Relaxed structures from a DFT study of OH adsorbed on dried amorphous SiO2, with strained, exposed Si and 1.4 free OH per nm²

They can include metastable forms and reference structures, such as a clean host or a free molecule. Learned potentials proposed many of the starting structures, and made any amorphous part.

A slab (H9O59Si29, net moment 1 μB), relaxed in r2SCAN+rVV10 with the first 34 atoms held:
97
Lattice="12.0481 0 0 -0.1842 12.0409 0 0 0 27" pbc="T T F"
H 6.495 8.504 5
H 1.397 2.37 5.221
H 5.891 4.253 5.189
H 11.44 11.547 5.236
O 0.269 11.591 5.618
O 0.771 2.226 5.933
O 8.161 3.645 6.092
H 10.633 4.226 6.212
Si 6.606 3.958 6.436
Si 6.571 8.685 6.449
Si 0.771 0.764 6.654
O 7.192 10.182 6.744
H 2.94 4.14 6.884
Si 9.444 3.98 7.027
O 5.941 2.668 7.147
O 7.549 7.546 7.092
O 5.076 8.57 7.086
O 2.237 0.405 7.21
O 6.488 5.182 7.481
O 9.145 0.083 7.704
O 11.695 0.874 7.784
O 9.067 5.368 7.81
O 3.884 10.753 7.875
O 9.703 2.679 7.951
Si 7.654 6.183 7.968
Si 7.948 10.878 8
Si 3.326 0.06 8.346
Si 10.2 1.178 8.301
Si 4.285 9.267 8.312
O 8.806 9.659 8.647
O 2.967 8.441 8.835
O 6.863 11.426 9.101
O 5.329 9.28 9.562
O 2.308 11.819 9.685
Si 2.98 4.283 8.367
O 3.072 5.875 8.54
Si 5.347 2.499 8.623
O 4.49 1.136 8.657
O 4.34 3.683 9.019
O 1.745 3.623 9.219
O 6.681 2.634 9.521
O 7.388 6.419 9.545
Si 2.876 7.041 9.615
O 10.416 1.062 9.893
Si 9.192 9.519 10.236
O 1.431 6.792 10.305
O 10.688 10.05 10.507
Si 7.697 2.543 10.743
O 9.188 3.213 10.741
O 4.119 7.125 10.666
Si 7.134 11.616 10.687
Si 1.382 3.291 10.781
O 9.04 8.001 10.769
O 8.075 0.984 10.933
O 11.825 3.072 10.928
Si 10.464 2.224 11.009
Si 7.746 7.045 10.992
Si 5.056 8.433 10.96
O 8.11 10.401 11.072
Si 2.054 0.281 11.168
O 2.128 1.919 11.244
O 6.48 7.922 11.513
O 0.331 11.897 11.453
O 1.781 4.598 11.689
O 5.878 11.798 11.699
Si 1.225 6.143 11.783
Si 11.403 10.651 11.845
O 6.936 3.133 12.019
O 4.311 9.382 12.022
O 8.069 5.928 12.113
O 11.749 6.099 12.343
O 2.847 11.633 12.264
O 0.34 9.481 12.391
O 10.348 1.47 12.49
O 1.978 7.244 12.734
O 10.214 11.114 12.838
Si 3.622 10.43 13.045
Si 6.326 0.001 13.326
Si 1.23 8.558 13.385
Si 9.465 0.286 13.543
Si 7.37 2.768 13.529
O 7.719 11.625 13.542
Si 8.232 5.744 13.728
O 8.757 1.92 13.765
O 6.268 1.578 13.903
Si 11.397 6.374 13.931
O 2.476 9.548 13.873
O 4.863 11.155 13.9
O 9.787 6.139 14.086
O 7.72 4.229 14.17
O 0.059 7.825 14.314
O 7.248 6.71 14.569
H 7.449 7.646 14.608
O 0.105 5.314 14.898
O 10.138 0.206 15.027
H 11.773 4.439 14.989
H 9.809 0.841 15.665

A slab (H9O59Si29, net moment 1 μB), relaxed in r2SCAN+rVV10 with the first 34 atoms held:
97
Lattice="12.0481 0 0 -0.1842 12.0409 0 0 0 27" pbc="T T F"
H 6.495 8.504 5
H 1.397 2.37 5.221
H 5.891 4.253 5.189
H 11.44 11.547 5.236
O 0.269 11.591 5.618
O 0.771 2.226 5.933
O 8.161 3.645 6.092
H 10.633 4.226 6.212
Si 6.606 3.958 6.436
Si 6.571 8.685 6.449
Si 0.771 0.764 6.654
O 7.192 10.182 6.744
H 2.94 4.14 6.884
Si 9.444 3.98 7.027
O 5.941 2.668 7.147
O 7.549 7.546 7.092
O 5.076 8.57 7.086
O 2.237 0.405 7.21
O 6.488 5.182 7.481
O 9.145 0.083 7.704
O 11.695 0.874 7.784
O 9.067 5.368 7.81
O 3.884 10.753 7.875
O 9.703 2.679 7.951
Si 7.654 6.183 7.968
Si 7.948 10.878 8
Si 3.326 0.06 8.346
Si 10.2 1.178 8.301
Si 4.285 9.267 8.312
O 8.806 9.659 8.647
O 2.967 8.441 8.835
O 6.863 11.426 9.101
O 5.329 9.28 9.562
O 2.308 11.819 9.685
Si 2.978 4.283 8.367
O 3.066 5.875 8.542
Si 5.346 2.5 8.623
O 4.49 1.137 8.657
O 4.338 3.684 9.018
O 1.743 3.62 9.218
O 6.679 2.642 9.522
O 7.389 6.421 9.545
Si 2.874 7.042 9.616
O 10.417 1.062 9.892
Si 9.191 9.52 10.237
O 1.431 6.795 10.312
O 10.686 10.055 10.512
Si 7.696 2.547 10.743
O 9.189 3.214 10.741
O 4.12 7.125 10.665
Si 7.134 11.619 10.687
Si 1.381 3.29 10.78
O 9.041 8.004 10.77
O 8.073 0.987 10.927
O 11.824 3.071 10.929
Si 10.463 2.223 11.009
Si 7.747 7.046 10.992
Si 5.057 8.433 10.959
O 8.114 10.406 11.073
Si 2.056 0.281 11.169
O 2.129 1.918 11.244
O 6.481 7.924 11.513
O 0.334 11.896 11.457
O 1.783 4.596 11.688
O 5.879 11.797 11.7
Si 1.229 6.139 11.787
Si 11.407 10.648 11.848
O 6.936 3.134 12.02
O 4.31 9.38 12.022
O 8.07 5.93 12.113
O 2.849 11.633 12.265
O 11.755 6.098 12.354
O 0.35 9.478 12.386
O 10.349 1.464 12.485
O 1.985 7.238 12.74
O 10.237 11.102 12.872
Si 3.627 10.432 13.045
Si 6.334 0 13.328
Si 1.239 8.555 13.382
Si 7.376 2.767 13.529
O 7.726 11.62 13.534
Si 9.465 0.301 13.55
O 8.76 1.914 13.746
Si 8.232 5.744 13.728
O 6.276 1.576 13.903
Si 11.395 6.378 13.94
O 2.479 9.55 13.875
O 4.868 11.154 13.9
O 9.783 6.157 14.086
O 7.731 4.227 14.168
O 0.062 7.833 14.314
O 7.239 6.701 14.569
H 7.42 7.642 14.593
O 0.09 5.322 14.918
O 10.068 0.314 15.066
H 11.717 4.475 15.075
H 10.435 11.599 15.276

A slab (H9O59Si29, net moment 1 μB), relaxed in r2SCAN+rVV10 with the first 34 atoms held:
97
Lattice="12.0481 0 0 -0.1842 12.0409 0 0 0 27" pbc="T T F"
H 6.495 8.504 5
H 1.397 2.37 5.221
H 5.891 4.253 5.189
H 11.44 11.547 5.236
O 0.269 11.591 5.618
O 0.771 2.226 5.933
O 8.161 3.645 6.092
H 10.633 4.226 6.212
Si 6.606 3.958 6.436
Si 6.571 8.685 6.449
Si 0.771 0.764 6.654
O 7.192 10.182 6.744
H 2.94 4.14 6.884
Si 9.444 3.98 7.027
O 5.941 2.668 7.147
O 7.549 7.546 7.092
O 5.076 8.57 7.086
O 2.237 0.405 7.21
O 6.488 5.182 7.481
O 9.145 0.083 7.704
O 11.695 0.874 7.784
O 9.067 5.368 7.81
O 3.884 10.753 7.875
O 9.703 2.679 7.951
Si 7.654 6.183 7.968
Si 7.948 10.878 8
Si 3.326 0.06 8.346
Si 10.2 1.178 8.301
Si 4.285 9.267 8.312
O 8.806 9.659 8.647
O 2.967 8.441 8.835
O 6.863 11.426 9.101
O 5.329 9.28 9.562
O 2.308 11.819 9.685
Si 2.977 4.281 8.367
O 3.062 5.873 8.544
Si 5.346 2.5 8.623
O 4.49 1.137 8.657
O 4.338 3.684 9.018
O 1.743 3.62 9.221
O 6.679 2.642 9.523
O 7.389 6.42 9.545
Si 2.876 7.043 9.616
O 10.416 1.06 9.892
Si 9.191 9.519 10.236
O 1.431 6.804 10.314
O 10.686 10.052 10.509
Si 7.695 2.545 10.745
O 9.188 3.211 10.743
O 4.121 7.124 10.665
Si 7.134 11.617 10.687
Si 1.376 3.288 10.782
O 9.041 8.001 10.769
O 8.071 0.985 10.926
O 11.821 3.069 10.926
Si 10.461 2.219 11.013
Si 7.749 7.043 10.993
Si 5.059 8.432 10.958
O 8.114 10.404 11.072
Si 2.056 0.281 11.169
O 2.127 1.918 11.246
O 6.482 7.922 11.513
O 0.335 11.89 11.457
O 1.777 4.598 11.688
O 5.878 11.794 11.7
Si 1.223 6.141 11.783
Si 11.406 10.644 11.846
O 6.934 3.13 12.023
O 4.31 9.377 12.022
O 8.071 5.926 12.113
O 2.85 11.632 12.265
O 11.751 6.112 12.351
O 0.35 9.468 12.378
O 10.346 1.452 12.483
O 1.987 7.226 12.752
O 10.239 11.092 12.873
Si 3.63 10.432 13.042
Si 6.151 12.039 13.327
Si 1.241 8.556 13.378
Si 7.38 2.763 13.531
O 7.725 11.611 13.531
Si 9.465 0.292 13.552
O 8.759 1.902 13.744
Si 8.238 5.74 13.729
O 6.278 1.572 13.906
Si 11.39 6.381 13.937
O 2.481 9.548 13.873
O 4.869 11.152 13.901
O 9.783 6.177 14.078
O 7.735 4.224 14.166
O 0.075 7.835 14.327
O 7.24 6.697 14.567
H 7.429 7.636 14.597
O -0.016 5.244 14.897
O 10.056 0.293 15.071
H 0.83 5.425 15.307
H 10.44 11.589 15.272
